Relaxed point defects in InTlSe2 (P63/mmc)

Each is one defect in a periodic cell, named by the atoms that it adds and removes. Nearby atoms may have rearranged, and its site needn't be the most stable one. Unless it was free, the lattice is the bulk crystal's, which may come from another functional.

One Se vacancy (In14Se27Tl14, charge +2), relaxed in r2SCAN+rVV10:
55
Lattice="8.0116 6.9382 0 -2.0029 10.4074 0 0 0 15.3213" pbc="T T T"
In 0.029 6.905 0.041
In 4.016 6.976 0.041
In 1.962 10.401 0.047
In 4.012 13.875 0.049
Se 2.006 5.736 1.544
Se 6.052 5.839 1.533
Se 6.017 12.666 1.545
Se 1.946 12.77 1.534
Se -0.062 9.281 1.556
Se 4.025 9.284 1.557
Tl 4.084 4.65 3.844
Tl 6.042 15.045 3.845
Tl 0.066 4.586 3.939
Tl 2.044 8.129 3.86
Tl 6.099 8.167 3.941
Tl -0.022 11.634 3.938
Tl 4.027 11.613 3.86
Se 1.999 5.769 6.09
Se 6.023 5.814 6.112
Se 4.019 9.248 6.1
Se 0.007 9.269 6.098
Se 1.977 12.707 6.116
Se 6.023 12.705 6.105
Se 0.005 2.318 6.168
In 0.01 6.924 7.64
In 4.011 6.955 7.648
In 4.003 13.876 7.648
In 2.01 3.471 7.681
In 1.987 10.404 7.664
In 5.999 10.426 7.674
In 6.006 17.34 7.675
Se 0.01 4.63 9.189
Se 4.024 4.652 9.187
Se 1.992 8.089 9.186
Se 5.998 8.12 9.186
Se -0.015 11.549 9.2
Se 3.972 11.571 9.2
Se 6.01 15.003 9.185
Tl 6.027 5.828 11.393
Tl 5.976 12.613 11.407
Tl 1.891 12.732 11.421
Tl -0.047 2.288 11.473
Tl 1.934 5.766 11.484
Tl -0.031 9.224 11.469
Tl 3.951 9.188 11.474
Se 4.133 4.704 13.725
Se 3.884 11.597 13.739
Se 6.034 14.887 13.737
Se 2.005 8.085 13.834
Se 0.005 4.526 13.915
Se 6.091 8.157 13.922
Se -0.061 11.591 13.905
In 2.215 3.591 15.154
In 5.803 10.525 15.188
In 6.016 17.109 15.165

One Se vacancy (In14Se27Tl14, charge -2), relaxed in r2SCAN+rVV10:
55
Lattice="8.0116 6.9382 0 -2.0029 10.4074 0 0 0 15.3213" pbc="T T T"
In 4.021 6.955 0.008
In 2.001 10.391 0.03
In 4.087 13.895 0.06
In -0.025 0.582 0.35
In 6.246 10.257 0.311
Se 1.919 5.62 1.445
Se 0.047 9.226 1.512
Se 1.886 12.753 1.513
Se 5.894 5.783 1.633
Se 3.841 9.108 1.701
Se 6.006 12.892 1.742
Tl 1.864 7.985 3.742
Tl 6.149 8.19 3.677
Tl 6.047 15.184 3.738
Tl 0.037 4.541 3.796
Tl 3.967 4.636 3.771
Tl -0.133 11.631 3.772
Tl 3.979 11.55 3.799
Se 4.013 9.199 6.041
Se 1.926 12.686 6.048
Se 6.017 12.705 6.016
Se 1.932 5.709 6.1
Se 5.991 5.805 6.074
Se 0.009 9.335 6.099
Se -0.014 2.282 6.181
In 0.001 6.923 7.619
In 4.003 6.916 7.63
In 2.004 10.396 7.628
In 5.993 10.393 7.633
In 3.987 13.866 7.558
In 1.97 3.453 7.705
In 6.004 17.335 7.707
Se 4.013 4.594 9.141
Se 4.004 11.562 9.091
Se 6.022 14.981 9.13
Se -0.025 4.628 9.214
Se 1.995 8.078 9.155
Se 5.972 8.079 9.207
Se 0.03 11.555 9.254
Tl -0.093 2.303 11.544
Tl 2.043 5.814 11.481
Tl 6.027 5.772 11.53
Tl -0.018 9.228 11.515
Tl 2.144 12.708 11.529
Tl 3.955 9.348 11.66
Tl 5.951 12.732 11.664
Se 5.931 8.02 13.642
Se 0.078 4.622 13.707
Se 4.152 4.661 13.749
Se 0.138 11.583 13.66
Se 2.008 8.067 13.805
Se 6.025 15.007 13.828
Se 4.095 11.505 14.01
In 2.16 3.504 15.036
In -0.047 6.925 15.317

One Tl vacancy (In14Se28Tl13, charge -1), relaxed in r2SCAN+rVV10:
55
Lattice="8.0116 6.9382 0 -2.0029 10.4074 0 0 0 15.3213" pbc="T T T"
Se 2.025 5.794 1.526
Se 6.007 5.775 1.537
Se -0.003 9.227 1.526
Se 3.984 9.27 1.527
Se 2 12.718 1.53
Se 5.997 12.718 1.531
Se -0.002 2.321 1.555
Tl 0.066 4.668 3.832
Tl 4.063 4.654 3.826
Tl 2.059 8.118 3.829
Tl 6.045 8.123 3.827
Tl 0.059 11.575 3.83
Tl 4.04 11.597 3.827
Tl 6.059 15.043 3.827
Se 0.004 2.316 6.09
Se 2.033 5.79 6.13
Se 6.008 5.774 6.112
Se 0.001 9.223 6.115
Se 3.991 9.26 6.123
Se 2.008 12.726 6.116
Se 6.012 12.723 6.115
In 1.994 3.468 7.67
In 0.007 6.9 7.686
In 8.009 6.938 7.655
In 4.041 6.962 7.695
In 1.967 10.417 7.679
In 6.004 10.399 7.665
In 4.006 13.872 7.661
Se -0.014 4.597 9.193
Se 4.008 4.618 9.199
Se 1.998 8.095 9.206
Se 6.039 8.109 9.192
Se -0.034 11.566 9.181
Se 3.993 11.563 9.198
Se 6.001 15.03 9.193
Tl 1.921 5.699 11.49
Tl 5.983 5.817 11.49
Tl 4.033 9.221 11.489
Tl -0.066 9.287 11.491
Tl 5.994 12.643 11.492
Tl 1.877 12.704 11.488
Se 0.001 4.594 13.789
Se 4.018 4.608 13.787
Se 2.01 8.086 13.772
Se 6.035 8.094 13.791
Se -0.032 11.567 13.79
Se 4.003 11.553 13.772
Se 6.013 15.019 13.786
In -0.001 0 15.318
In 1.999 3.467 15.31
In 0.009 6.897 15.292
In 4.039 6.959 15.292
In 1.967 10.413 15.288
In 6.006 10.395 15.307
In 4.009 13.866 15.313

One In vacancy (In13Se28Tl14, charge -3), relaxed in r2SCAN+rVV10:
55
Lattice="8.0116 6.9382 0 -2.0029 10.4074 0 0 0 15.3213" pbc="T T T"
In 6.064 10.339 0.003
In 1.928 10.389 0.005
In 4.037 13.96 0.001
Se 1.999 5.786 1.432
Se 4.016 9.27 1.536
Se 2.004 12.718 1.534
Se 5.994 12.739 1.532
Se 0.005 2.431 1.609
Se 5.917 5.744 1.589
Se 0.07 9.209 1.583
Tl 0.074 4.716 3.687
Tl 3.99 4.656 3.69
Tl 2.063 8.062 3.684
Tl 6.094 8.088 3.707
Tl 0.015 11.58 3.706
Tl 6.065 15.099 3.703
Tl 4.058 11.595 3.847
Se 0.003 2.319 6.103
Se 6.01 5.77 6.109
Se 4.016 9.242 6.102
Se 0.013 9.251 6.119
Se 1.993 12.717 6.107
Se 6.02 12.741 6.112
Se 2.008 5.788 6.166
In 2.007 10.417 7.647
In 5.999 10.401 7.634
In 4.014 13.868 7.65
In 1.998 3.474 7.665
In 0.014 6.943 7.68
In 4.009 6.927 7.668
In -2.001 10.406 7.655
Se 4.006 11.555 9.15
Se -0.007 4.602 9.203
Se 4.02 4.626 9.207
Se 1.997 8.102 9.211
Se 6.002 8.092 9.194
Se 0.003 11.571 9.203
Se 6.011 15.025 9.21
Tl 1.955 5.748 11.47
Tl -0.051 2.241 11.612
Tl 5.999 5.764 11.606
Tl -0.08 9.254 11.604
Tl 3.952 9.279 11.632
Tl 5.939 12.628 11.628
Tl 2.022 12.685 11.624
Se 5.942 8.134 13.734
Se 0.096 11.598 13.726
Se 6.01 14.912 13.706
Se 0.019 4.604 13.781
Se 4.008 4.624 13.778
Se 1.998 8.073 13.777
Se 4.013 11.554 13.882
In 1.977 3.382 15.312
In -0.05 7.004 15.312
In 4.083 6.952 15.31

One interstitial Se atom (In14Se29Tl14, charge -2), relaxed in r2SCAN+rVV10:
57
Lattice="8.0116 6.9382 0 -2.0029 10.4074 0 0 0 15.3213" pbc="T T T"
Se 5.917 5.718 1.276
Se 0.054 2.372 1.38
Se 4.009 9.228 1.413
Se 0.064 9.255 1.413
Se 5.962 12.705 1.428
Se 2.026 12.77 1.405
Se 2.016 5.795 1.471
Tl 0.086 4.711 3.813
Tl 4.24 4.711 3.796
Se 7.499 6.72 3.789
Tl -1.275 7.743 3.802
Tl 2.132 8.107 3.824
Tl 6.094 9.075 3.82
Tl -0.028 11.53 3.803
Tl 3.927 11.601 3.803
Se 0.05 2.357 6.243
Se 2.016 5.785 6.152
Se 4.004 9.221 6.212
Se 0.06 9.258 6.204
Se 5.96 12.69 6.184
Se 2.024 12.764 6.202
Se 5.899 5.736 6.346
In 7.977 6.92 7.643
In 2.011 3.478 7.724
In -0.006 6.931 7.658
In 2.014 10.415 7.701
In 6.011 10.41 7.711
In 3.991 6.912 7.788
In 3.963 13.873 7.774
Se -0.025 4.66 9.24
Se 1.991 8.069 9.242
Se -0.034 11.523 9.217
Se 6.024 15.017 9.248
Se 6.021 8.116 9.285
Se 3.991 11.538 9.262
Se 3.923 4.559 9.367
Tl -0.01 2.331 11.468
Tl 1.926 5.784 11.478
Tl 5.983 5.759 11.474
Tl -0.014 9.233 11.47
Tl 3.933 9.214 11.473
Tl 1.906 12.6 11.468
Tl 5.959 12.713 11.475
Se 3.916 4.575 13.571
Se -0.018 4.657 13.701
Se 2.012 8.071 13.708
Se 6.03 8.099 13.673
Se -0.023 11.516 13.733
Se 4.007 11.521 13.687
Se 6.045 15.019 13.686
In 2.013 3.487 15.216
In 3.998 6.913 15.17
In 2.02 10.415 15.246
In 6.019 10.411 15.239
In 3.973 13.87 15.151
In 0.002 6.93 15.273
In 7.992 6.923 15.301

One interstitial Se atom (In14Se29Tl14, charge -1, atomic moments summing to 0.7 μB), relaxed in r2SCAN+rVV10:
57
Lattice="8.0116 6.9382 0 -2.0029 10.4074 0 0 0 15.3213" pbc="T T T"
Se 5.966 5.735 1.185
Se 0.031 2.309 1.384
Se 3.994 9.222 1.414
Se 0.003 9.265 1.421
Se 5.963 12.688 1.429
Se 1.995 12.755 1.447
Se 2.027 5.797 1.493
Tl 0.154 4.676 3.808
Tl 4.328 4.775 3.758
Tl -1.282 7.695 3.805
Tl 2.136 8.096 3.822
Tl 6.049 9.148 3.813
Tl -0.189 11.44 3.829
Tl 3.894 11.648 3.786
Se 7.056 6.509 3.906
Se 2.049 5.809 6.125
Se 0.055 2.329 6.246
Se 4.009 9.234 6.201
Se 0.025 9.273 6.206
Se 5.982 12.686 6.179
Se 2.021 12.764 6.154
Se 6.021 5.795 6.421
In 2.033 3.498 7.679
In 0.013 6.936 7.653
In 2.013 10.438 7.668
In 6.032 10.406 7.714
In 3.989 6.968 7.777
In -1.977 10.419 7.79
In 3.997 13.837 7.755
Se 0.022 4.654 9.209
Se 1.987 8.098 9.221
Se 3.996 11.539 9.239
Se 0.026 11.573 9.241
Se 3.972 4.615 9.283
Se 6.017 8.151 9.318
Se 6.045 14.983 9.278
Tl -0.005 2.346 11.47
Tl 5.988 5.744 11.472
Tl 1.941 5.779 11.472
Tl -0.013 9.224 11.472
Tl 3.918 9.219 11.479
Tl 1.947 12.676 11.471
Tl 5.989 12.657 11.469
Se 3.937 4.587 13.617
Se 6.018 8.121 13.639
Se 0.01 4.638 13.737
Se 1.991 8.077 13.729
Se 0.015 11.545 13.709
Se 3.996 11.522 13.701
Se 6.054 14.976 13.657
In 3.992 6.929 15.16
In 6.017 10.393 15.238
In 3.973 13.838 15.159
In 6.008 17.326 15.18
In 2.011 3.482 15.255
In -0.001 6.926 15.287
In 2.003 10.421 15.271

One interstitial Tl atom (In14Se28Tl15, charge +3), relaxed in r2SCAN+rVV10:
57
Lattice="8.0116 6.9382 0 -2.0029 10.4074 0 0 0 15.3213" pbc="T T T"
Se 6.002 12.718 1.311
Se -0.1 2.405 1.423
Se 1.966 5.772 1.426
Se 6.049 5.765 1.422
Se -0.01 9.129 1.413
Se 3.997 9.3 1.423
Se 2.111 12.823 1.402
Tl 0.026 11.572 2.443
Tl -0.006 4.704 3.781
Tl 4.058 4.7 3.781
Tl 2.073 8.1 3.778
Tl 6.028 8.125 3.781
Tl 4.104 11.635 3.791
Tl 6.056 14.965 3.772
Tl -0.001 11.579 5.115
Se -0.11 2.399 6.149
Se 1.967 5.767 6.127
Se 6.051 5.76 6.129
Se -0.002 9.124 6.132
Se 4.006 9.289 6.128
Se 2.115 12.811 6.135
Se 6.005 12.716 6.241
In 4.005 6.935 7.585
In 2.023 3.552 7.724
In 7.928 6.929 7.725
In 2.049 10.34 7.718
In 0.009 6.789 7.804
In 5.863 10.469 7.808
In 4.125 13.96 7.809
Se -0.003 11.564 9.049
Se 4.037 4.656 9.188
Se 2.008 8.039 9.182
Se 5.949 8.109 9.186
Se -0.022 4.523 9.283
Se 3.912 11.611 9.277
Se 6.093 15.076 9.274
Tl -0.025 2.12 11.431
Tl 1.974 5.738 11.432
Tl 5.968 5.786 11.435
Tl 3.926 9.208 11.442
Tl 0.061 9.323 11.431
Tl 5.969 12.703 11.432
Tl 1.833 12.75 11.438
Se -0.004 4.511 13.591
Se 3.933 11.606 13.595
Se 6.114 15.067 13.597
Se 4.05 4.655 13.686
Se 2.015 8.028 13.69
Se 5.966 8.102 13.695
Se 0.008 11.558 13.821
In 0.015 6.777 15.07
In 2.056 10.342 15.145
In 5.878 10.461 15.074
In 4.138 13.963 15.058
In 2.031 3.55 15.155
In 7.939 6.927 15.155
In 4.009 6.938 15.292

One interstitial Tl atom (In14Se28Tl15, charge +1), relaxed in r2SCAN+rVV10:
57
Lattice="8.0116 6.9382 0 -2.0029 10.4074 0 0 0 15.3213" pbc="T T T"
Se 6.082 12.731 1.428
Se 0.081 2.384 1.512
Se 2.067 5.836 1.523
Se 6.092 5.816 1.508
Se 0.053 9.281 1.491
Se 4.019 9.366 1.473
Se 2.118 12.819 1.452
Tl 0.14 4.596 3.833
Tl 4.12 4.637 3.829
Tl 5.255 8.013 3.809
Tl 1.954 8.066 3.842
Tl 1.052 11.384 3.802
Tl 4.314 11.613 3.839
Tl 6.127 14.657 3.815
Tl 0.127 0.413 3.858
Se 2.07 5.837 6.124
Se 6.093 5.811 6.144
Se 0.064 2.39 6.153
Se 0.051 9.279 6.161
Se 4.02 9.358 6.179
Se 6.086 12.733 6.221
Se 2.112 12.818 6.189
In 0.052 0.062 7.701
In 2.06 3.538 7.679
In 0.081 6.984 7.71
In 4.063 6.987 7.666
In 6.065 10.446 7.731
In 2.034 10.483 7.723
In 4.102 13.945 7.737
Se 0.071 4.672 9.235
Se 4.059 4.698 9.205
Se 2.07 8.146 9.208
Se 6.053 8.137 9.204
Se 0.044 11.637 9.203
Se 4.051 11.626 9.247
Se 6.091 15.1 9.239
Tl 0 2.328 11.483
Tl 2.026 5.816 11.484
Tl 6.018 5.795 11.486
Tl 0.042 9.288 11.487
Tl 4.019 9.265 11.491
Tl 2.01 12.765 11.492
Tl 6.03 12.751 11.49
Se 4.065 11.606 13.73
Se 6.106 15.088 13.746
Se 0.075 4.663 13.751
Se 4.074 4.684 13.771
Se 2.086 8.132 13.772
Se 6.069 8.131 13.781
Se 0.052 11.625 13.769
In 2.038 10.48 15.244
In 4.109 13.939 15.228
In 0.061 0.061 15.285
In 2.066 3.532 15.293
In 0.088 6.979 15.269
In 4.07 6.982 15.309
In 6.08 10.433 15.257

One interstitial Tl atom (In14Se28Tl15, charge +2, atomic moments summing to 0.7 μB), relaxed in r2SCAN+rVV10:
57
Lattice="8.0116 6.9382 0 -2.0029 10.4074 0 0 0 15.3213" pbc="T T T"
Se 6.009 12.737 1.324
Se -0.154 2.415 1.394
Se 1.99 5.752 1.438
Se 6.038 5.78 1.431
Se -0.02 9.073 1.388
Se 3.982 9.284 1.435
Se 2.188 12.823 1.371
Tl 0.036 11.58 2.409
Tl -0.008 4.69 3.78
Tl 4.071 4.666 3.774
Tl 2.053 8.103 3.78
Tl 6.022 8.133 3.776
Tl 4.117 11.627 3.789
Tl 6.051 14.978 3.769
Tl -0.012 11.599 5.128
Se 1.987 5.75 6.117
Se 6.041 5.78 6.113
Se 3.985 9.278 6.12
Se -0.169 2.424 6.184
Se -0.011 9.089 6.157
Se 6.01 12.736 6.225
Se 2.173 12.808 6.167
In 4.007 6.934 7.588
In 2.02 3.554 7.721
In 7.924 6.925 7.713
In 2.05 10.346 7.707
In 0.009 6.814 7.78
In 5.878 10.463 7.791
In 4.108 13.95 7.788
Se -0.004 11.569 9.044
Se 4.025 4.657 9.195
Se 2.009 8.046 9.184
Se 5.952 8.098 9.195
Se -0.015 4.552 9.287
Se 3.932 11.594 9.283
Se 6.068 15.074 9.277
Tl -0.027 2.142 11.434
Tl 1.976 5.76 11.437
Tl 5.949 5.782 11.439
Tl 3.949 9.192 11.437
Tl 0.048 9.321 11.431
Tl 1.848 12.737 11.442
Tl 5.972 12.703 11.434
Se 0.003 4.54 13.596
Se 3.955 11.581 13.59
Se 6.088 15.066 13.591
Se 4.035 4.658 13.676
Se 2.024 8.042 13.686
Se 5.968 8.1 13.691
Se 0.007 11.56 13.839
In 0.02 6.804 15.093
In 5.898 10.457 15.101
In 4.121 13.948 15.068
In 2.033 3.551 15.162
In 7.932 6.918 15.168
In 2.064 10.341 15.156
In 4.011 6.936 15.286

One interstitial In atom (In15Se28Tl14, charge +3), relaxed in r2SCAN+rVV10:
57
Lattice="8.0116 6.9382 0 -2.0029 10.4074 0 0 0 15.3213" pbc="T T T"
Se 6 12.721 1.35
Se 6.078 5.775 1.429
Se 1.973 5.917 1.449
Se 3.978 9.292 1.438
Se -0.013 9.037 1.524
Se -0.089 2.615 1.677
Se 2.063 13.009 1.657
In -0.021 11.536 1.941
Tl 6.037 8.139 3.833
Tl 4.083 11.633 3.843
Tl 0.014 4.857 3.871
Tl 4.035 4.854 3.878
Tl 2.088 8.146 3.873
Tl 6.018 14.983 3.861
Tl 0.014 11.592 4.691
Se -0.043 2.387 6.107
Se -0.006 9.198 6.135
Se 4.019 9.281 6.148
Se 2.057 12.795 6.096
Se 1.993 5.822 6.183
Se 6.05 5.796 6.176
Se 5.991 12.745 6.234
In 2.014 3.512 7.649
In 4.014 6.95 7.66
In 7.988 6.958 7.683
In 2.018 10.385 7.652
In 5.908 10.462 7.743
In 0 6.863 7.78
In 4.088 13.948 7.774
Se 0.005 11.582 9.066
Se -0.018 4.532 9.231
Se 4.022 4.615 9.19
Se 1.991 8.084 9.205
Se 5.999 8.134 9.191
Se 3.908 11.598 9.235
Se 6.072 15.074 9.279
Tl 0.023 2.125 11.395
Tl 1.97 5.665 11.364
Tl 5.944 5.775 11.383
Tl 3.954 9.196 11.387
Tl 0.023 9.344 11.402
Tl 5.962 12.61 11.351
Tl 1.846 12.685 11.455
Se 0.006 4.46 13.628
Se 2.005 7.932 13.611
Se 6.067 14.919 13.551
Se 4.063 4.608 13.71
Se 6.005 8.103 13.719
Se 3.942 11.539 13.65
Se 0.007 11.554 14.075
In 2.111 10.14 15.046
In 5.887 17.11 15.022
In -0.013 6.747 15.052
In 4.06 13.849 15.14
In 5.937 10.413 15.169
In 2.04 3.707 15.256
In 4.047 6.924 15.283

One interstitial In atom (In15Se28Tl14, charge +1), relaxed in r2SCAN+rVV10:
57
Lattice="8.0116 6.9382 0 -2.0029 10.4074 0 0 0 15.3213" pbc="T T T"
Se 0.024 2.404 1.49
Se 2.037 5.828 1.5
Se 6.066 5.836 1.522
Se 0.038 9.262 1.474
Se 4.004 9.321 1.482
Se 6.069 12.748 1.45
Se 2.067 12.794 1.536
Tl 0.569 0.562 3.844
Tl 0.15 4.648 3.832
Tl 4.083 4.687 3.833
Tl 2.033 8.053 3.839
Tl 5.608 8.081 3.816
In 1.452 11.246 3.809
Tl 4.494 11.52 3.833
Tl 6.022 14.787 3.815
Se 6.071 5.835 6.129
Se 2.059 12.79 6.103
Se 0.011 2.409 6.169
Se 2.045 5.824 6.15
Se 0.04 9.256 6.175
Se 4.006 9.317 6.169
Se 6.073 12.751 6.204
In 0.035 0.06 7.695
In 2.018 3.53 7.673
In 0.067 6.99 7.732
In 4.047 6.981 7.678
In 2.015 10.464 7.7
In 6.022 10.45 7.735
In 4.078 13.949 7.694
Se 0.031 4.679 9.245
Se 4.039 4.661 9.177
Se 2.061 8.144 9.234
Se 6.036 8.131 9.217
Se 0.033 11.637 9.185
Se 4.009 11.639 9.205
Se 6.048 15.102 9.236
Tl -0.016 2.319 11.485
Tl 2.018 5.799 11.486
Tl 5.984 5.779 11.484
Tl 0.008 9.296 11.489
Tl 4.004 9.287 11.493
Tl 1.977 12.755 11.487
Tl 5.985 12.751 11.493
Se 0.034 4.667 13.733
Se 2.073 8.125 13.749
Se 6.067 15.085 13.748
Se 4.053 4.645 13.804
Se 6.05 8.126 13.769
Se 0.04 11.63 13.792
Se 4.021 11.619 13.77
In 0.069 6.98 15.248
In 6.035 10.443 15.249
In 0.041 0.056 15.288
In 2.023 3.529 15.3
In 4.052 6.974 15.3
In 2.02 10.462 15.269
In 4.088 13.941 15.277

One interstitial In atom (In15Se28Tl14, charge +2, atomic moments summing to 0.7 μB), loosely relaxed in r2SCAN+rVV10:
57
Lattice="8.0116 6.9382 0 -2.0029 10.4074 0 0 0 15.3213" pbc="T T T"
Se 6.015 12.749 1.335
Se 6.022 5.774 1.437
Se 4.004 9.282 1.444
Se -0.144 2.388 1.486
Se 1.985 5.756 1.451
Se -0.016 9.116 1.506
Se 2.184 12.811 1.457
In 0.044 11.602 2.174
Tl -0.012 4.7 3.806
Tl 4.061 4.672 3.816
Tl 2.074 8.108 3.813
Tl 6.015 8.098 3.818
Tl 4.129 11.608 3.815
Tl 6.029 14.971 3.795
Tl -0.017 11.6 4.896
Se 1.981 5.745 6.125
Se 6.025 5.774 6.132
Se -0.014 9.163 6.133
Se 3.99 9.27 6.136
Se -0.105 2.384 6.175
Se 6.003 12.729 6.223
Se 2.098 12.759 6.153
In 3.999 6.928 7.612
In 2.016 3.512 7.701
In 0.007 6.834 7.748
In 7.957 6.935 7.685
In 2.02 10.365 7.674
In 5.899 10.443 7.778
In 4.076 13.93 7.772
Se -0.002 11.561 9.08
Se 4.01 4.64 9.202
Se 1.995 8.058 9.173
Se 5.968 8.084 9.204
Se -0.016 4.555 9.271
Se 3.936 11.585 9.272
Se 6.061 15.064 9.255
Tl -0.011 2.151 11.426
Tl 1.969 5.782 11.422
Tl 5.958 5.769 11.414
Tl 3.94 9.184 11.414
Tl 0.041 9.334 11.421
Tl 1.839 12.726 11.441
Tl 5.979 12.71 11.397
Se -0.001 4.56 13.618
Se 3.976 11.586 13.594
Se 6.088 15.066 13.617
Se 4.044 4.664 13.669
Se 2.025 8.047 13.708
Se 5.965 8.108 13.697
Se 0.009 11.568 13.941
In 2.045 3.611 15.132
In 0.02 6.836 15.122
In 2.121 10.329 15.146
In 5.921 10.462 15.112
In 4.111 13.938 15.074
In 7.888 6.904 15.169
In 4.011 6.936 15.292

Se in place of one Tl atom (In14Se29Tl13, charge +1), loosely relaxed in r2SCAN+rVV10:
56
Lattice="8.0116 6.9382 0 -2.0029 10.4074 0 0 0 15.3213" pbc="T T T"
In -0.014 6.921 0.033
In 2.018 10.413 0.016
In 3.807 6.832 0.145
Se -0.041 2.254 1.411
Se 6.033 5.907 1.357
Se 4.072 9.224 1.423
Se 5.985 12.737 1.541
Se 1.911 5.698 1.648
Se 0.016 9.248 1.574
Se 2.021 12.746 1.567
Tl -0.066 4.503 3.829
Tl 4.155 4.713 3.819
Tl 2.094 8.135 3.825
Tl 6.083 8.118 3.821
Tl 4.043 11.545 3.816
Tl 0.03 11.62 3.825
Tl 6.001 15.11 3.832
Se 1.927 5.69 5.997
Se 0.033 9.236 6.058
Se 2.04 12.747 6.068
Se 6.006 12.738 6.102
Se -0.026 2.261 6.227
Se 4.095 9.22 6.223
Se 6.048 5.906 6.273
In 3.818 6.835 7.513
In -0.003 6.925 7.622
In 2.027 10.418 7.633
In 2.017 3.421 7.66
In 6.048 10.463 7.735
In 4.018 13.895 7.655
In -1.866 10.393 7.758
Se 2.01 8.048 9.124
Se 0.057 4.611 9.211
Se 4.012 4.661 9.154
Se 0.104 11.554 9.211
Se 4.023 11.585 9.2
Se 6.057 15.019 9.195
Se 6.205 8.186 9.555
Tl 6.001 5.603 11.493
Tl 1.972 5.76 11.5
Tl -0.019 9.243 11.482
Tl 3.804 9.324 11.494
Se 7.17 9.353 11.486
Tl 6.014 12.626 11.488
Tl 1.911 12.785 11.495
Se 6.212 8.184 13.41
Se 0.053 4.607 13.772
Se 4.008 4.645 13.833
Se 0.109 11.546 13.762
Se 4.025 11.573 13.779
Se 6.06 15.009 13.783
Se 2.01 8.033 13.856
In -1.872 10.389 15.202
In 6.039 10.458 15.244
In 2.002 3.417 15.31
In 4.012 13.888 15.314

Tl in place of one Se atom (In14Se27Tl15, charge +1), relaxed in r2SCAN+rVV10:
56
Lattice="8.0116 6.9382 0 -2.0029 10.4074 0 0 0 15.3213" pbc="T T T"
In 0.006 6.914 0.011
In 3.999 6.947 0.051
In 1.992 10.404 0.06
In 4.022 13.873 0.056
Se 1.936 5.691 1.529
Se 6.105 5.899 1.492
Se 4.083 9.245 1.549
Se -0.109 9.366 1.507
Se 6.037 12.658 1.523
Se 1.891 12.783 1.54
Tl 0.071 1.959 1.903
Tl 4.053 4.746 3.82
Tl 2.058 8.184 3.849
Tl 6.065 15.049 3.803
Tl 4.024 11.646 3.851
Tl 0.018 4.617 4.027
Tl 5.955 8.015 4.049
Tl 0.218 11.46 4.049
Se 1.987 5.807 6.083
Se 3.978 9.294 6.101
Se 2.011 12.787 6.137
Se 0 2.328 6.188
Se 6.028 5.799 6.159
Se -0.043 9.251 6.155
Se 6.015 12.74 6.155
In 4.008 6.971 7.634
In 1.974 10.438 7.639
In 1.999 3.5 7.671
In 0.005 6.943 7.683
In 7.999 6.955 7.725
In 6.007 10.434 7.67
In 4.003 13.886 7.701
Se 0.006 4.654 9.216
Se 3.988 4.676 9.182
Se 2.011 8.099 9.172
Se 5.969 8.132 9.204
Se 0.012 11.577 9.209
Se 3.975 11.557 9.177
Se 6.011 15.027 9.233
Tl -0.028 2.278 11.448
Tl 1.966 5.808 11.439
Tl 5.965 5.777 11.399
Tl 0.001 9.205 11.428
Tl 5.932 12.613 11.386
Tl 2 12.757 11.433
Tl 3.884 9.248 11.494
Se 0.008 4.595 13.733
Se 5.969 8.098 13.666
Se 0.057 11.577 13.693
Se 6.028 14.878 13.699
Se 4.127 4.696 13.767
Se 3.917 11.591 13.802
Se 2.003 8.082 13.863
In 6.012 17.21 14.935
In 2.132 3.554 15.076
In 5.932 10.433 15.124

Tl in place of one Se atom (In14Se27Tl15, charge +3), loosely relaxed in r2SCAN+rVV10:
56
Lattice="8.0116 6.9382 0 -2.0029 10.4074 0 0 0 15.3213" pbc="T T T"
In 0.019 6.883 -0.001
In 1.963 10.406 0.04
In 3.994 13.868 0.017
In 3.996 6.974 0.055
Se 1.97 5.719 1.521
Se 6.055 5.84 1.475
Se -0.14 9.349 1.483
Se 6.003 12.695 1.534
Se 1.85 12.797 1.494
Se 4.017 9.281 1.579
Tl 0.415 1.969 1.831
Tl 4.069 4.666 3.801
Tl 1.998 8.145 3.825
Tl 3.998 11.652 3.831
Tl 6.031 15.081 3.826
Tl 0.028 4.681 4.029
Tl 5.999 8.156 4.097
Tl 0.12 11.569 4.3
Se 2 5.769 6.083
Se 6.022 5.813 6.108
Se 0.002 9.274 6.13
Se 3.992 9.269 6.073
Se 6.01 12.725 6.116
Se 0.01 2.328 6.162
Se 1.997 12.724 6.163
In 4.015 6.978 7.624
In 2.014 3.492 7.706
In 0.023 6.898 7.65
In 7.992 6.943 7.697
In 1.974 10.407 7.701
In 5.979 10.443 7.664
In 4.026 13.911 7.699
Se 0.003 4.632 9.181
Se 4.029 4.691 9.179
Se 2.001 8.085 9.167
Se 5.979 8.145 9.16
Se -0.019 11.562 9.203
Se 3.972 11.576 9.187
Se 6.029 15.006 9.185
Tl 6.04 5.854 11.342
Tl 0.001 9.199 11.443
Tl 5.967 12.561 11.388
Tl 1.923 12.74 11.402
Tl -0.058 2.282 11.454
Tl 1.923 5.788 11.473
Tl 3.948 9.172 11.486
Se 6.033 14.804 13.648
Se 4.181 4.739 13.66
Se 3.867 11.585 13.743
Se 1.998 8.086 13.846
Se -0.032 11.583 13.799
Se -0.024 4.507 13.868
Se 6.059 8.188 13.894
In 5.983 17.038 14.938
In 2.247 3.644 14.991
In 5.78 10.539 15.196
